Relaxed structures: Sn3O4

In Sn3O4, a fraction x of the Sn atoms was replaced by Pb. Every composition used one cell of 14 atoms with 6 of these sites, and the atoms and the lattice relaxed.

Sn5PbO8 (P-1), relaxed in rVV10 (our DFT code):
{"group": "P-1", "cell": {"a": 5.02, "b": 5.99, "c": 8.343, "alpha": 85.32, "beta": 89.62, "gamma": 89.07}, "sites": [["O", "2i", 0.171, 0.0005, 0.2472], ["O", "2i", 0.2036, 0.7156, 0.8931], ["O", "2i", 0.3107, 0.5042, 0.2286], ["O", "2i", 0.3219, 0.2265, 0.9028], ["Pb", "1a", 0, 0, 0], ["Sn", "1e", 0.5, 0.5, 0], ["Sn", "2i", 0.0006, 0.3022, 0.3286], ["Sn", "2i", 0.4914, 0.7876, 0.3273]]}

SnPb2O4 (P1), relaxed in rVV10 (our DFT code):
14
Lattice="8.376 0.0432 -0.1471 0.0259 5.1908 -0.0107 -0.5837 -0.0154 5.9336" pbc="T T T"
Sn 8.375 0.044 -0.145
O 1.984 4.342 0.095
Sn 2.544 2.582 1.097
O 0.68 1.599 1.209
O 7.56 4.351 1.543
Pb 5.453 0.031 1.677
O 5.978 1.964 2.688
Pb 8.094 2.633 2.821
O 1.879 3.263 3.012
Pb 2.37 5.189 4.122
O 0.297 0.891 4.263
O 7.192 3.629 4.571
Pb 5.165 2.687 4.697
O 5.812 0.782 5.671

SnPb2O4 (P1), relaxed in LDA (CP2K):
14
Lattice="8.17 0.0511 -0.113 0.031 4.9919 -0.008 -0.5485 -0.0128 5.7663" pbc="T T T"
Sn 8.167 0.051 -0.113
O 1.922 4.148 0.061
Sn 2.493 2.48 1.085
O 0.68 1.514 1.217
O 7.348 4.15 1.502
Pb 5.329 0.046 1.643
O 5.896 1.844 2.68
Pb 7.908 2.542 2.773
O 1.788 3.188 2.913
Pb 2.328 4.987 4.021
O 0.337 0.896 4.165
O 7.014 3.524 4.43
Pb 5.071 2.59 4.57
O 5.714 0.812 5.578

SnPb5O8 (P-1), relaxed in rVV10 (our DFT code):
{"group": "P-1", "cell": {"a": 5.319, "b": 5.903, "c": 8.275, "alpha": 81.74, "beta": 89.8, "gamma": 89.53}, "sites": [["O", "2i", 0.1339, 0.0346, 0.7549], ["O", "2i", 0.1699, 0.285, 0.0773], ["O", "2i", 0.3109, 0.7957, 0.0844], ["O", "2i", 0.3789, 0.5379, 0.738], ["Pb", "1e", 0.5, 0.5, 0], ["Pb", "2i", 0.0022, 0.3014, 0.3247], ["Pb", "2i", 0.4932, 0.8104, 0.3266], ["Sn", "1a", 0, 0, 0]]}
